Relaxed point defects in ZnBe3Se4 (P-43m)

Each is one defect in a periodic cell, named by the atoms that it adds and removes. Nearby atoms may have rearranged, and its site needn't be the most stable one. Unless it was free, the lattice is the bulk crystal's, which may come from another functional.

P in place of one Se atom (Be48PSe63Zn16, atomic moments summing to 0.6 μB), relaxed in r2SCAN:
128
Lattice="10.5863 10.5863 0 10.5863 0 -10.5863 0 10.5863 -10.5863" pbc="T T T"
Zn 10.643 10.654 -21.146
Se 14.472 14.468 -19.79
Se 17.267 17.266 -19.785
Se 19.826 19.821 -19.77
P 12.023 12.018 -19.72
Be 13.169 10.596 -18.579
Be 10.604 13.17 -18.581
Be 7.942 10.597 -18.511
Be 15.87 13.224 -18.525
Se 11.975 9.191 -17.253
Se 9.186 11.981 -17.26
Se 14.479 11.973 -17.276
Se 11.972 14.482 -17.27
Se 17.263 14.491 -17.267
Se 14.486 17.261 -17.273
Se 19.784 17.268 -17.267
Se 17.266 19.784 -17.263
Zn 10.586 5.297 -15.882
Be 7.94 7.938 -15.873
Be 13.234 7.939 -15.871
Zn 10.58 10.592 -15.895
Zn 15.869 10.593 -15.892
Be 7.941 13.233 -15.871
Be 13.234 13.228 -15.882
Be 18.524 13.232 -15.874
Zn 15.875 15.882 -15.885
Be 13.236 18.525 -15.877
Se 11.971 6.677 -14.491
Se 9.203 9.2 -14.496
Se 14.502 9.204 -14.49
Se 6.678 11.97 -14.491
Se 11.971 11.968 -14.493
Se 17.269 11.966 -14.488
Se 9.203 14.5 -14.488
Se 14.495 14.494 -14.495
Se 19.787 14.495 -14.498
Se 11.974 17.265 -14.49
Se 17.263 17.259 -14.495
Se 14.499 19.785 -14.499
Be 7.94 5.291 -13.231
Be 5.294 7.937 -13.232
Be 10.585 7.939 -13.231
Be 2.66 10.589 -13.238
Be 7.938 10.581 -13.232
Be 13.234 10.586 -13.231
Be 5.294 13.232 -13.23
Be 10.588 13.231 -13.231
Be 15.882 13.232 -13.231
Be 7.943 15.885 -13.227
Be 13.236 15.877 -13.228
Se 11.967 3.91 -11.982
Se 9.196 6.681 -11.976
Se 14.489 6.684 -11.972
Se 6.678 9.196 -11.971
Se 11.973 9.199 -11.97
Se 17.274 9.206 -11.966
Se 3.905 11.975 -11.988
Se 9.193 11.975 -11.975
Se 14.491 11.978 -11.974
Se 19.807 11.993 -11.952
Se 6.682 14.497 -11.966
Se 11.976 14.49 -11.969
Se 17.267 14.491 -11.97
Se 9.204 17.278 -11.966
Se 14.491 17.267 -11.973
Se 11.989 19.805 -11.95
Be 7.942 2.657 -10.568
Zn 5.295 5.298 -10.59
Zn 10.58 5.288 -10.59
Zn 15.861 5.287 -10.593
Be 2.661 7.939 -10.569
Be 7.939 7.937 -10.582
Be 13.232 7.941 -10.578
Zn 5.275 10.587 -10.594
Zn 10.58 10.59 -10.593
Zn 15.877 10.597 -10.59
Be 7.938 13.229 -10.578
Be 13.235 13.231 -10.578
Zn 10.587 15.879 -10.588
Se 9.199 3.911 -9.196
Se 6.678 6.678 -9.198
Se 11.97 6.678 -9.2
Se 3.913 9.197 -9.195
Se 9.201 9.203 -9.201
Se 14.5 9.205 -9.2
Se 6.673 11.966 -9.202
Se 11.97 11.967 -9.2
Se 17.262 11.971 -9.194
Se 9.203 14.494 -9.2
Se 14.499 14.496 -9.201
Se 11.975 17.256 -9.199
Be 5.295 2.65 -7.934
Be 2.651 5.29 -7.934
Be 7.942 5.289 -7.943
Be 13.225 5.28 -7.944
Be 0.015 7.937 -7.925
Be 5.293 7.942 -7.939
Be 10.586 7.941 -7.939
Be 15.878 7.942 -7.936
Be 7.936 10.585 -7.939
Be 13.235 10.586 -7.938
Be 10.587 13.23 -7.938
Be 7.944 15.876 -7.937
Se 6.682 3.909 -6.674
Se 3.904 6.684 -6.679
Se 9.196 6.685 -6.681
Se 6.682 9.2 -6.672
Se 11.975 9.2 -6.677
Se 9.194 11.977 -6.681
Se 14.49 11.976 -6.68
Se 11.972 14.492 -6.677
Zn 5.292 0.007 -5.298
Be 2.65 2.65 -5.288
Zn 5.289 5.298 -5.3
Zn 10.58 5.293 -5.305
Be 7.943 7.941 -5.284
Zn 10.584 10.594 -5.302
Se 3.913 3.911 -3.906
Se 6.68 6.68 -3.903
Se 9.208 9.209 -3.9
Se 11.976 11.967 -3.913
Be 0.007 2.655 -2.654
Be 2.644 5.29 -2.645
Be 5.297 7.941 -2.642
Be 10.586 7.949 -2.639
Be 7.953 10.587 -2.633
Be 2.567 2.569 -0.007
Be 7.954 7.956 0

As in place of one Se atom (AsBe24Se31Zn8, charge +1), loosely relaxed in r2SCAN:
64
Lattice="10.5863 0 0 0 10.5863 0 0 0 10.5863" pbc="T T T"
Be 7.924 2.666 0.007
Be 2.663 7.927 0.009
Zn 0.001 5.279 0.06
Zn 5.297 10.568 0.061
Se 6.696 1.391 1.391
Se 3.834 3.841 1.367
Se 9.176 3.902 1.402
Se 1.385 6.701 1.393
Se 6.686 6.694 1.364
Se 3.893 9.186 1.404
Se 9.695 9.707 1.614
As 0.973 0.989 1.708
Be 5.278 2.618 2.639
Be 2.612 5.291 2.644
Be 7.948 5.304 2.635
Be 5.288 7.955 2.637
Be 8.004 0.137 2.737
Be 0.122 8.011 2.733
Be 2.607 10.465 2.75
Be 10.445 2.62 2.751
Se 6.736 9.206 3.844
Se 3.885 1.368 3.886
Se 1.37 3.876 3.878
Se 6.656 3.92 3.88
Se 3.928 6.647 3.892
Se 9.211 6.73 3.852
Se 9.116 1.467 4.098
Se 1.472 9.11 4.084
Zn 10.582 5.307 5.227
Zn 5.318 10.571 5.228
Be 2.638 2.64 5.283
Zn 5.294 5.277 5.297
Be 7.945 7.948 5.273
Zn 0.007 10.581 5.303
Be 7.855 2.716 5.37
Be 2.712 7.857 5.371
Se 1.39 1.391 6.678
Se 6.625 1.386 6.682
Se 3.896 3.899 6.678
Se 9.18 3.972 6.658
Se 1.38 6.628 6.683
Se 6.68 6.684 6.666
Se 3.968 9.182 6.658
Se 9.191 9.192 6.675
Be 7.93 0.007 7.891
Be 5.275 2.644 7.933
Be 10.549 2.676 7.87
Be 2.645 5.286 7.932
Be 7.925 5.301 7.925
Be 5.289 7.924 7.926
Be 10.584 7.928 7.895
Be 2.676 10.557 7.873
Se 9.151 1.439 9.119
Se 1.447 9.139 9.11
Se 3.918 1.334 9.191
Se 1.344 3.909 9.18
Se 6.669 3.902 9.19
Se 3.908 6.663 9.203
Se 9.226 6.657 9.196
Se 6.667 9.218 9.185
Zn 0.231 0.215 10.199
Be 2.767 2.763 10.344
Be 7.707 7.704 10.306
Zn 5.267 5.254 10.583

As in place of one Se atom (AsBe24Se31Zn8, charge +3), loosely relaxed in r2SCAN:
64
Lattice="10.5863 0 0 0 10.5863 0 0 0 10.5863" pbc="T T T"
Zn 5.314 0.002 0.049
Be 7.914 2.672 0.033
Zn 5.311 5.302 0.007
Be 2.67 7.894 0.011
Zn 0.006 5.284 0.062
Se 6.687 1.4 1.397
Se 3.86 3.88 1.358
Se 9.18 3.902 1.399
Se 1.383 6.701 1.395
Se 6.722 6.726 1.361
Se 3.924 9.161 1.375
Se 9.576 9.608 1.622
As 0.874 0.877 1.745
Be 5.299 2.627 2.64
Be 2.6 5.276 2.641
Be 7.955 5.303 2.648
Be 5.323 7.938 2.647
Be 0.078 7.949 2.733
Be 2.72 10.412 2.712
Be 7.945 0.124 2.763
Be 10.426 2.595 2.774
Se 3.861 1.38 3.862
Se 1.364 3.859 3.868
Se 6.647 3.936 3.879
Se 3.909 6.666 3.877
Se 9.198 6.707 3.887
Se 6.71 9.209 3.877
Se 1.43 9.173 4.013
Se 9.088 1.45 4.099
Zn 10.581 5.28 5.238
Zn 10.571 0.011 5.331
Be 2.625 2.643 5.293
Zn 5.296 5.288 5.296
Be 7.95 7.932 5.301
Zn 5.323 10.585 5.255
Be 7.86 2.732 5.38
Be 2.747 7.867 5.358
Se 1.388 6.659 6.637
Se 3.944 9.21 6.648
Se 1.385 1.395 6.673
Se 6.636 1.406 6.693
Se 3.895 3.912 6.66
Se 9.189 3.963 6.681
Se 6.668 6.689 6.668
Se 9.193 9.196 6.683
Be 5.295 2.657 7.932
Be 10.581 2.672 7.882
Be 2.677 5.304 7.908
Be 7.934 5.29 7.933
Be 0.008 7.909 7.884
Be 5.297 7.923 7.922
Be 2.66 10.581 7.876
Be 7.93 10.566 7.909
Se 1.463 9.128 9.11
Se 3.92 1.353 9.185
Se 9.16 1.459 9.156
Se 1.357 3.941 9.172
Se 6.67 3.917 9.196
Se 3.917 6.671 9.19
Se 9.234 6.667 9.193
Se 6.659 9.227 9.181
Zn 0.063 0.002 10.221
Be 2.944 2.946 10.222
Be 7.747 7.75 10.318

As in place of one Se atom (AsBe24Se31Zn8, charge +2, atomic moments summing to 0.6 μB), loosely relaxed in r2SCAN:
64
Lattice="10.5863 0 0 0 10.5863 0 0 0 10.5863" pbc="T T T"
Be 7.904 2.678 0.026
Zn 5.302 5.281 0.001
Be 2.676 7.889 0.009
Zn 10.583 5.287 0.07
Zn 5.312 10.577 0.056
Se 6.685 1.398 1.4
Se 3.86 3.876 1.371
Se 9.17 3.903 1.403
Se 1.384 6.7 1.397
Se 6.71 6.706 1.368
Se 3.922 9.154 1.378
Se 9.621 9.665 1.664
As 0.852 0.874 1.786
Be 5.286 2.63 2.641
Be 2.605 5.295 2.647
Be 7.949 5.304 2.647
Be 5.301 7.939 2.643
Be 0.11 7.967 2.742
Be 2.698 10.398 2.715
Be 7.94 0.151 2.77
Be 10.399 2.626 2.766
Se 3.863 1.363 3.856
Se 1.36 3.86 3.861
Se 6.651 3.925 3.887
Se 3.919 6.656 3.893
Se 9.205 6.721 3.869
Se 6.719 9.201 3.861
Se 9.094 1.459 4.112
Se 1.452 9.142 4.055
Zn 10.582 5.293 5.227
Zn 5.313 10.575 5.236
Zn 10.573 0.002 5.332
Be 2.626 2.642 5.278
Zn 5.29 5.285 5.299
Be 7.939 7.939 5.288
Be 7.854 2.731 5.385
Be 2.731 7.873 5.368
Se 1.386 1.394 6.676
Se 6.63 1.39 6.691
Se 3.894 3.897 6.665
Se 9.191 3.965 6.675
Se 1.38 6.642 6.661
Se 6.675 6.68 6.668
Se 3.958 9.203 6.664
Se 9.191 9.188 6.683
Be 5.282 2.652 7.928
Be 10.572 2.677 7.879
Be 2.659 5.302 7.91
Be 7.93 5.298 7.924
Be 5.289 7.926 7.916
Be 10.58 7.913 7.889
Be 2.668 10.584 7.878
Be 7.927 10.573 7.9
Se 9.155 1.457 9.15
Se 1.475 9.119 9.114
Se 3.925 1.347 9.203
Se 1.354 3.931 9.188
Se 6.673 3.906 9.191
Se 3.922 6.657 9.193
Se 9.229 6.655 9.201
Se 6.665 9.215 9.188
Be 2.929 2.931 10.248
Zn 0.03 10.563 10.186
Be 7.683 7.678 10.28

As in place of one Se atom (AsBe48Se63Zn16, charge -1), relaxed in r2SCAN:
128
Lattice="10.5863 10.5863 0 10.5863 0 -10.5863 0 10.5863 -10.5863" pbc="T T T"
Be 18.532 18.531 -21.159
Zn 10.653 10.653 -21.121
Be 13.198 13.197 -21.125
As 11.985 11.987 -19.773
Se 14.509 14.511 -19.787
Se 17.264 17.265 -19.787
Se 19.786 19.788 -19.802
Be 13.194 10.626 -18.564
Be 10.626 13.194 -18.562
Be 10.579 7.953 -18.53
Be 7.952 10.579 -18.529
Be 15.866 13.24 -18.518
Be 13.241 15.868 -18.518
Be 18.523 15.882 -18.522
Be 15.881 18.524 -18.522
Se 11.975 9.187 -17.266
Se 9.188 11.974 -17.263
Se 14.5 11.976 -17.255
Se 11.979 14.501 -17.257
Se 17.274 14.491 -17.263
Se 14.495 17.271 -17.26
Se 19.781 17.266 -17.265
Se 17.268 19.779 -17.266
Be 7.941 7.94 -15.872
Be 13.218 7.943 -15.881
Zn 10.585 10.584 -15.904
Be 7.942 13.218 -15.881
Be 13.239 13.239 -15.886
Be 18.525 13.234 -15.869
Zn 15.883 15.88 -15.883
Be 13.235 18.524 -15.87
Se 11.969 6.675 -14.495
Se 9.202 9.204 -14.492
Se 14.494 9.201 -14.498
Se 6.676 11.967 -14.496
Se 11.97 11.97 -14.501
Se 17.263 11.969 -14.493
Se 9.2 14.495 -14.497
Se 14.498 14.498 -14.489
Se 19.787 14.497 -14.494
Se 11.97 17.263 -14.493
Se 17.265 17.264 -14.491
Se 14.497 19.787 -14.494
Be 10.58 2.642 -13.218
Be 7.941 5.293 -13.229
Be 13.22 5.287 -13.229
Be 5.293 7.939 -13.231
Be 10.584 7.938 -13.234
Be 15.876 7.94 -13.233
Be 2.644 10.581 -13.218
Be 7.937 10.584 -13.232
Be 13.23 10.586 -13.241
Be 18.53 10.593 -13.228
Be 5.287 13.22 -13.232
Be 10.586 13.229 -13.241
Be 15.882 13.234 -13.233
Be 13.235 15.882 -13.233
Be 10.592 18.528 -13.229
Se 11.979 3.905 -11.984
Se 9.199 6.683 -11.972
Se 14.491 6.68 -11.975
Se 6.683 9.196 -11.974
Se 11.977 9.196 -11.974
Se 17.266 9.194 -11.975
Se 3.908 11.978 -11.982
Se 9.198 11.975 -11.972
Se 14.488 11.972 -11.975
Se 19.779 11.961 -11.978
Se 6.681 14.489 -11.977
Se 11.975 14.487 -11.978
Se 17.268 14.49 -11.976
Se 9.195 17.262 -11.973
Se 14.491 17.267 -11.973
Se 11.961 19.778 -11.981
Be 7.954 2.642 -10.586
Zn 10.589 5.275 -10.596
Be 7.937 7.937 -10.582
Be 13.229 7.93 -10.58
Be 2.642 7.954 -10.587
Zn 5.277 10.587 -10.596
Zn 10.587 10.584 -10.594
Zn 15.878 10.583 -10.594
Be 7.931 13.23 -10.581
Be 13.233 13.233 -10.584
Zn 10.585 15.876 -10.595
Zn 15.879 15.876 -10.595
Se 9.195 3.913 -9.201
Se 6.675 6.675 -9.202
Se 11.97 6.668 -9.2
Se 3.912 9.195 -9.201
Se 9.202 9.203 -9.2
Se 14.493 9.199 -9.202
Se 6.668 11.972 -9.2
Se 11.97 11.969 -9.201
Se 17.263 11.965 -9.205
Se 9.198 14.493 -9.201
Se 14.494 14.493 -9.201
Se 11.966 17.262 -9.204
Be 7.942 5.286 -7.953
Be 5.286 7.942 -7.952
Be 5.298 2.643 -7.942
Be 2.644 5.298 -7.942
Be 10.586 7.93 -7.942
Be 7.93 10.586 -7.942
Be 13.234 10.583 -7.938
Be 10.583 13.233 -7.938
Se 6.681 3.902 -6.683
Se 3.903 6.68 -6.68
Se 9.196 6.678 -6.68
Se 6.681 9.194 -6.682
Se 11.975 9.193 -6.683
Se 9.194 11.973 -6.682
Se 14.49 11.973 -6.681
Se 11.976 14.487 -6.683
Be 2.644 2.643 -5.283
Zn 5.291 5.291 -5.304
Zn 10.591 5.291 -5.3
Be 7.94 7.938 -5.291
Zn 5.293 10.591 -5.301
Zn 10.586 10.584 -5.303
Zn 15.88 10.582 -5.301
Zn 10.585 15.878 -5.301
Se 3.908 3.91 -3.911
Se 6.672 6.675 -3.911
Se 9.201 9.202 -3.912
Se 11.967 11.966 -3.908
Be 7.938 5.291 -2.648
Zn 5.297 5.296 -0.006

As in place of one Se atom (AsBe48Se63Zn16, atomic moments summing to 0.6 μB), relaxed in r2SCAN:
128
Lattice="10.5863 10.5863 0 10.5863 0 -10.5863 0 10.5863 -10.5863" pbc="T T T"
Se 14.477 14.473 -19.798
Se 17.265 17.264 -19.788
Se 19.813 19.809 -19.765
As 12.024 12.017 -19.724
Se 14.482 11.967 -17.274
Se 11.966 14.485 -17.269
Se 17.262 14.489 -17.27
Se 14.485 17.261 -17.275
Se 19.782 17.265 -17.269
Se 17.263 19.782 -17.263
Se 11.977 9.175 -17.243
Se 9.17 11.982 -17.25
Be 7.939 7.936 -15.873
Be 13.236 7.931 -15.865
Zn 10.581 10.592 -15.899
Be 7.932 13.235 -15.866
Be 13.232 13.227 -15.882
Be 18.523 13.231 -15.877
Zn 15.874 15.88 -15.888
Be 13.235 18.524 -15.88
Se 11.97 6.677 -14.492
Se 9.203 9.2 -14.498
Se 14.5 9.204 -14.489
Se 6.678 11.97 -14.492
Se 11.97 11.967 -14.498
Se 17.266 11.967 -14.491
Se 9.203 14.498 -14.488
Se 14.493 14.493 -14.497
Se 19.786 14.496 -14.502
Se 11.974 17.262 -14.494
Se 17.262 17.257 -14.498
Se 14.499 19.783 -14.502
Be 10.583 7.939 -13.232
Be 15.883 7.942 -13.229
Be 7.938 10.58 -13.233
Be 13.231 10.586 -13.232
Be 10.587 13.229 -13.232
Be 15.879 13.232 -13.234
Be 7.942 15.884 -13.229
Be 13.234 15.875 -13.23
Be 18.526 15.877 -13.234
Be 15.881 18.522 -13.235
Se 11.971 3.923 -11.999
Se 9.195 6.679 -11.977
Se 14.489 6.687 -11.972
Se 6.676 9.196 -11.973
Se 11.972 9.198 -11.972
Se 17.274 9.206 -11.967
Se 3.918 11.977 -12.006
Se 9.193 11.974 -11.977
Se 14.49 11.976 -11.976
Se 19.794 12 -11.965
Se 6.683 14.495 -11.968
Se 11.974 14.489 -11.97
Se 17.264 14.492 -11.974
Se 9.203 17.277 -11.968
Se 14.491 17.265 -11.976
Se 11.996 19.796 -11.961
Be 7.935 2.662 -10.568
Zn 5.294 5.298 -10.59
Zn 10.582 5.285 -10.591
Be 2.663 7.932 -10.569
Be 7.938 7.937 -10.585
Be 13.23 7.941 -10.579
Be 18.535 7.95 -10.584
Zn 5.274 10.589 -10.595
Zn 10.58 10.589 -10.595
Zn 15.876 10.596 -10.591
Be 7.938 13.228 -10.58
Be 13.234 13.23 -10.58
Zn 10.587 15.879 -10.59
Se 9.182 3.925 -9.196
Se 6.678 6.678 -9.2
Se 11.969 6.674 -9.202
Se 3.926 9.18 -9.196
Se 9.2 9.202 -9.204
Se 14.499 9.204 -9.203
Se 6.67 11.966 -9.204
Se 11.969 11.966 -9.203
Se 17.262 11.972 -9.197
Se 9.203 14.493 -9.203
Se 14.499 14.495 -9.203
Se 11.975 17.256 -9.199
Be 10.553 2.619 -7.961
Be 2.618 10.544 -7.96
Be 7.933 0.012 -7.922
Be 5.294 2.649 -7.935
Be 2.651 5.288 -7.935
Be 7.933 5.298 -7.939
Be 13.226 5.281 -7.945
Be 0.016 7.931 -7.924
Be 5.301 7.933 -7.937
Be 10.587 7.941 -7.942
Be 15.876 7.94 -7.938
Be 7.936 10.585 -7.943
Be 13.233 10.585 -7.94
Be 5.282 13.224 -7.941
Be 10.586 13.229 -7.94
Be 7.942 15.874 -7.939
Se 6.678 3.909 -6.674
Se 3.904 6.681 -6.68
Se 9.196 6.687 -6.682
Se 6.685 9.2 -6.674
Se 11.974 9.2 -6.679
Se 9.193 11.976 -6.684
Se 14.49 11.975 -6.682
Se 11.972 14.49 -6.678
Zn 5.292 0.007 -5.299
Be 2.65 2.649 -5.29
Zn 0 5.297 -5.298
Zn 5.29 5.3 -5.299
Zn 10.578 5.295 -5.304
Be 7.943 7.942 -5.284
Zn 5.286 10.59 -5.303
Zn 10.583 10.593 -5.304
Se 3.913 3.912 -3.911
Se 6.68 6.681 -3.903
Se 9.208 9.208 -3.901
Se 11.974 11.969 -3.914
Be 2.663 0.005 -2.659
Be 5.3 2.649 -2.654
Be 0.009 2.659 -2.659
Be 2.648 5.298 -2.654
Be 10.589 7.943 -2.645
Be 7.946 10.588 -2.641
Be 2.604 2.606 -0.056
Zn 5.28 5.29 -0.009
Zn 10.585 10.598 -0.025

Bi in place of one Se atom (Be24BiSe31Zn8, charge +1), relaxed in r2SCAN:
64
Lattice="10.5863 0 0 0 10.5863 0 0 0 10.5863" pbc="T T T"
Be 7.911 2.684 0.044
Be 2.68 7.899 0.024
Se 6.665 1.39 1.387
Se 3.883 3.893 1.371
Se 9.14 3.979 1.397
Se 1.383 6.667 1.385
Se 6.675 6.68 1.393
Se 3.967 9.136 1.379
Se 9.213 9.222 1.45
Bi 1.457 1.486 1.475
Be 5.281 2.64 2.641
Be 7.906 0.044 2.684
Be 2.636 5.303 2.655
Be 7.905 5.322 2.667
Be 0.014 7.897 2.679
Be 5.309 7.913 2.66
Be 2.704 10.349 2.711
Be 10.399 2.767 2.76
Se 3.882 1.373 3.893
Se 1.375 3.929 3.927
Se 6.661 3.899 3.901
Se 3.915 6.664 3.914
Se 9.184 6.682 3.928
Se 6.688 9.192 3.911
Se 9.144 1.397 3.97
Se 1.387 9.117 3.959
Zn 0.013 -0.001 5.273
Be 2.635 2.656 5.302
Be 7.91 2.665 5.318
Zn 5.313 5.297 5.293
Zn 10.576 5.315 5.317
Be 2.661 7.907 5.32
Be 7.944 7.952 5.32
Zn 5.307 10.576 5.29
Se 1.383 1.387 6.669
Se 6.679 1.393 6.679
Se 3.919 3.914 6.659
Se 9.185 3.926 6.683
Se 1.392 6.685 6.68
Se 6.682 6.689 6.688
Se 3.926 9.196 6.674
Se 9.219 9.219 6.694
Be 2.682 0.026 7.898
Be 0.018 2.683 7.899
Be 5.314 2.662 7.91
Be 2.665 5.326 7.898
Be 0.009 7.928 7.925
Be 5.307 7.948 7.948
Be 7.935 10.582 7.931
Be 7.943 5.319 7.952
Se 3.968 1.385 9.132
Se 1.391 3.97 9.111
Se 9.221 1.448 9.227
Se 6.689 3.909 9.194
Se 3.925 6.675 9.195
Se 9.217 6.695 9.215
Se 1.465 9.179 9.177
Se 6.704 9.209 9.209
Be 2.703 2.717 10.34
Zn 10.363 10.3 10.311
Zn 5.292 0.001 10.585
Zn 0.012 5.275 10.584
Zn 5.307 5.29 10.572
Be 7.933 7.93 10.584

Bi in place of one Se atom (Be24BiSe31Zn8, charge +3), relaxed in r2SCAN:
64
Lattice="10.5863 0 0 0 10.5863 0 0 0 10.5863" pbc="T T T"
Be 7.911 2.676 0.049
Zn 10.568 5.308 0.022
Be 2.65 7.89 0.012
Se 3.993 9.115 1.342
Se 6.667 1.39 1.39
Se 3.811 3.851 1.387
Se 9.148 3.966 1.403
Se 1.369 6.685 1.388
Se 6.677 6.657 1.392
Se 9.201 9.234 1.437
Bi 1.458 1.542 1.53
Be 5.307 2.633 2.632
Be 7.911 0.05 2.676
Be 2.577 5.337 2.684
Be 7.907 5.313 2.682
Be 5.334 7.887 2.663
Be 10.577 7.908 2.652
Be 10.389 2.835 2.838
Be 2.947 10.211 2.83
Se 3.812 1.388 3.851
Se 6.645 3.901 3.901
Se 3.901 6.672 3.905
Se 9.176 6.7 3.919
Se 1.36 9.197 3.905
Se 6.681 9.197 3.892
Se 9.147 1.404 3.967
Se 1.352 3.981 3.981
Zn 10.569 0.023 5.308
Be 2.578 2.684 5.337
Be 7.908 2.681 5.313
Zn 5.3 5.299 5.298
Zn 10.522 5.346 5.345
Be 2.681 7.899 5.323
Be 7.936 7.949 5.314
Zn 5.327 10.537 5.305
Se 1.369 1.389 6.684
Se 6.678 1.393 6.656
Se 3.901 3.907 6.671
Se 9.176 3.92 6.699
Se 1.37 6.688 6.689
Se 6.672 6.682 6.681
Se 3.902 9.194 6.661
Se 9.21 9.206 6.684
Be 2.652 0.012 7.887
Be 5.336 2.664 7.885
Be 10.576 2.653 7.907
Be 2.682 5.322 7.901
Be 7.936 5.315 7.948
Be 5.31 7.933 7.933
Be 10.583 7.935 7.934
Be 7.929 10.556 7.921
Se 3.998 1.341 9.108
Se 9.199 1.438 9.231
Se 1.36 3.904 9.198
Se 6.682 3.894 9.196
Se 3.901 6.663 9.195
Se 9.21 6.685 9.206
Se 1.461 9.175 9.173
Se 6.696 9.187 9.187
Be 2.944 2.817 10.212
Zn 10.396 10.323 10.32
Zn 5.326 5.306 10.536
Be 7.93 7.922 10.556
Zn 5.347 10.577 10.576

Bi in place of one Se atom (Be24BiSe31Zn8, charge +2, atomic moments summing to 0.7 μB), relaxed in r2SCAN:
64
Lattice="10.5863 0 0 0 10.5863 0 0 0 10.5863" pbc="T T T"
Be 7.908 2.683 0.046
Zn 10.584 5.294 0.006
Be 2.665 7.89 0.014
Se 6.668 1.389 1.388
Se 3.853 3.879 1.382
Se 9.141 3.977 1.398
Se 1.376 6.676 1.387
Se 6.676 6.67 1.393
Se 3.983 9.12 1.356
Se 9.207 9.229 1.447
Bi 1.427 1.514 1.511
Be 5.295 2.636 2.634
Be 7.907 0.047 2.682
Be 2.609 5.324 2.671
Be 7.905 5.32 2.677
Be 0.004 7.903 2.667
Be 5.323 7.9 2.665
Be 10.372 2.811 2.812
Be 2.841 10.281 2.767
Se 3.851 1.383 3.875
Se 6.649 3.9 3.9
Se 3.911 6.668 3.913
Se 9.182 6.693 3.923
Se 1.378 9.155 3.935
Se 6.685 9.195 3.903
Se 9.14 1.399 3.978
Se 1.363 3.953 3.952
Zn 10.584 0.007 5.294
Be 2.608 2.672 5.323
Be 7.904 2.677 5.319
Zn 5.305 5.298 5.297
Zn 10.547 5.331 5.331
Be 2.669 7.905 5.321
Be 7.938 7.948 5.318
Zn 5.314 10.557 5.293
Se 1.376 1.388 6.675
Se 6.675 1.394 6.669
Se 3.911 3.913 6.666
Se 9.182 3.923 6.692
Se 1.383 6.683 6.683
Se 6.674 6.686 6.685
Se 3.917 9.195 6.667
Se 9.213 9.21 6.689
Be 2.665 0.015 7.89
Be 0.004 2.668 7.903
Be 5.323 2.666 7.899
Be 2.67 5.32 7.905
Be 7.938 5.318 7.947
Be 0.003 7.927 7.926
Be 5.307 7.941 7.94
Be 7.93 10.569 7.923
Se 3.984 1.357 9.119
Se 9.208 1.447 9.228
Se 1.379 3.935 9.155
Se 6.686 3.904 9.193
Se 3.917 6.668 9.194
Se 9.213 6.69 9.209
Se 1.461 9.176 9.175
Se 6.703 9.199 9.198
Be 2.841 2.765 10.283
Zn 10.37 10.31 10.31
Zn 5.316 5.295 10.556
Be 7.931 7.924 10.568
Zn 5.324 10.58 10.579
